Relaxed structures: Fd-3m MgAl2O4(100) on P-4m2 AlInAs2(001) [zincblende (100)]

1 cell of MgAl2O4(100) on 2 of AlInAs2(001), with [01-1] along [110]; the film is strained by +2.7% and +2.7% in the plane and −3.0% along its normal. The learned potential PET-MAD placed the film on the substrate, for up to three pairs of terminations. DFT then relaxed up to 6 Å on each side of the interface, with the rest of the substrate held and the rest of the film rigid, and the same atoms of each slab alone.

The interface (26 Al, 16 As, 8 In, 9 Mg and 36 O atoms), relaxed in r2SCAN+rVV10:
95
Lattice="4.1398 4.1398 0 -4.1398 4.1398 0 0 0 53.76" pbc="T T F"
In -0.003 0.006 6.695
As 0 2.473 6.894
As 0.002 5.818 6.895
Al -2.069 6.206 8.322
Al 2.068 6.207 8.324
As -2.086 4.137 9.697
As 2.087 4.136 9.696
In 0 0 11.293
In 0 4.14 11.293
As 0 2.07 12.894
As 0 6.21 12.894
Al -2.07 2.07 14.242
Al 2.07 2.07 14.242
As -2.07 4.14 15.591
As 2.07 4.14 15.591
In 0 0 17.192
In 0 4.14 17.192
As 0 2.07 18.793
As 0 6.21 18.793
Al -2.07 2.07 20.141
Al 2.07 2.07 20.141
As -2.07 4.14 21.489
As 2.07 4.14 21.489
In 0 0 23.09
In 0 4.14 23.09
As -0.021 2.089 24.674
As 0 6.188 24.684
Al -2.075 2.109 26.047
Al 2.051 2.109 26.006
As -2.412 4.156 27.422
As 2.456 4.181 27.386
In 0.021 4.204 28.14
O -0.273 6.084 29.085
O 0.401 2.333 29.174
Al 2.177 2.328 29.155
Mg -3.213 3.215 29.914
Al 0.091 2.409 30.978
O 2.138 2.575 30.966
O -0.045 0.401 31.085
O -1.856 2.234 31.058
O 0.352 4.255 31.081
Al 2.15 4.454 31.229
Mg -0.838 5.476 31.975
O 0 2.239 32.89
Al 0.162 0.327 32.988
Al -1.924 2.422 33
O -2.048 4.346 33.049
O 2.361 4.615 33.014
O 0.285 6.673 33.066
Mg 1.151 3.413 33.97
O -2.047 2.543 34.88
O -3.86 4.346 34.879
Al -1.919 4.479 34.95
O 0.023 4.613 35.021
O -1.79 6.416 35.021
Al 0.151 6.549 34.95
Mg -0.884 1.374 35.927
O -1.786 4.608 36.835
O 0.018 6.421 36.835
Al 2.22 2.409 36.905
Al 0.151 4.479 36.905
O 0.283 2.538 36.975
O 2.088 4.35 36.975
Mg -2.954 3.444 37.884
O 2.092 2.543 38.789
O 0.28 4.346 38.789
O 0.023 0.473 38.931
O -1.79 2.276 38.93
Al 0.151 2.409 38.86
Al 2.221 4.479 38.86
Mg -0.884 5.514 39.836
O 0.018 2.281 40.744
O 2.354 4.608 40.744
Al 0.151 0.339 40.815
Al -1.92 2.409 40.815
O -2.052 4.35 40.885
O 0.283 6.678 40.885
Mg 1.142 3.484 41.781
O -2.049 2.535 42.715
O -3.867 4.343 42.687
Al -1.929 4.497 42.752
O -1.741 6.492 42.75
Al 0.185 6.552 42.791
O 0 4.636 42.888
Mg -0.984 1.252 43.756
Al 2.209 2.507 44.545
O -1.871 4.744 44.57
O 0.32 2.412 44.735
O -0.012 6.471 44.806
O 1.92 4.293 44.875
Al 0.028 4.482 44.851
Mg -2.803 3.721 45.978
Al -0.09 2.191 46.465
O -0.807 3.725 46.568
O 0.337 0.728 47.087

The strained slab of Fd-3m MgAl2O4(100) alone (18 Al, 9 Mg and 36 O atoms), relaxed in r2SCAN+rVV10:
63
Lattice="4.1398 4.1398 0 -4.1398 4.1398 0 0 0 32" pbc="T T F"
O -0.272 6.754 6.786
O 0.858 1.498 7.317
Al -1.737 6.333 7.402
Mg -3.246 3.604 7.878
Al 0.135 2.286 9.026
O 0.337 4.176 9.005
O -1.85 2.245 9.083
O 2.211 2.575 9.143
O -0.116 0.383 9.31
Al 2.121 4.465 9.337
Mg -0.766 5.414 10.114
O -0.012 2.255 10.993
Al 0.129 0.328 11.128
Al -1.927 2.441 11.089
O 2.278 4.652 11.13
O -2.05 4.349 11.165
O 0.281 6.67 11.195
Mg 1.14 3.399 12.1
O -2.052 2.542 13
O -3.865 4.346 12.999
Al -1.924 4.478 13.07
O 0.018 4.613 13.141
O -1.794 6.415 13.141
Al 0.146 6.548 13.07
Mg -0.889 1.373 14.047
Al 2.215 2.408 15.025
Al 0.146 4.479 15.025
O -1.791 4.608 14.955
O 0.013 6.42 14.954
O 0.279 2.538 15.095
O 2.083 4.349 15.095
Mg -2.959 3.443 16.004
O 2.088 2.542 16.909
O 0.275 4.346 16.909
Al 0.146 2.409 16.98
Al 2.216 4.478 16.98
O 0.018 0.473 17.05
O -1.794 2.276 17.05
Mg -0.889 5.513 17.956
Al 0.146 0.339 18.935
O 0.013 2.28 18.864
Al -1.924 2.408 18.935
O 2.349 4.608 18.864
O -2.057 4.349 19.005
O 0.279 6.678 19.004
Mg 1.137 3.483 19.901
O -2.054 2.535 20.835
O -3.872 4.342 20.806
Al -1.933 4.497 20.872
O -1.746 6.491 20.87
Al 0.18 6.551 20.911
O -0.005 4.636 21.007
Mg -0.989 1.252 21.876
Al 2.204 2.506 22.665
O -1.876 4.743 22.69
O 0.316 2.412 22.855
O -0.017 6.47 22.926
O 1.915 4.292 22.994
Al 0.023 4.481 22.971
Mg -2.808 3.721 24.098
Al -0.095 2.191 24.584
O -0.812 3.724 24.688
O 0.333 0.728 25.207
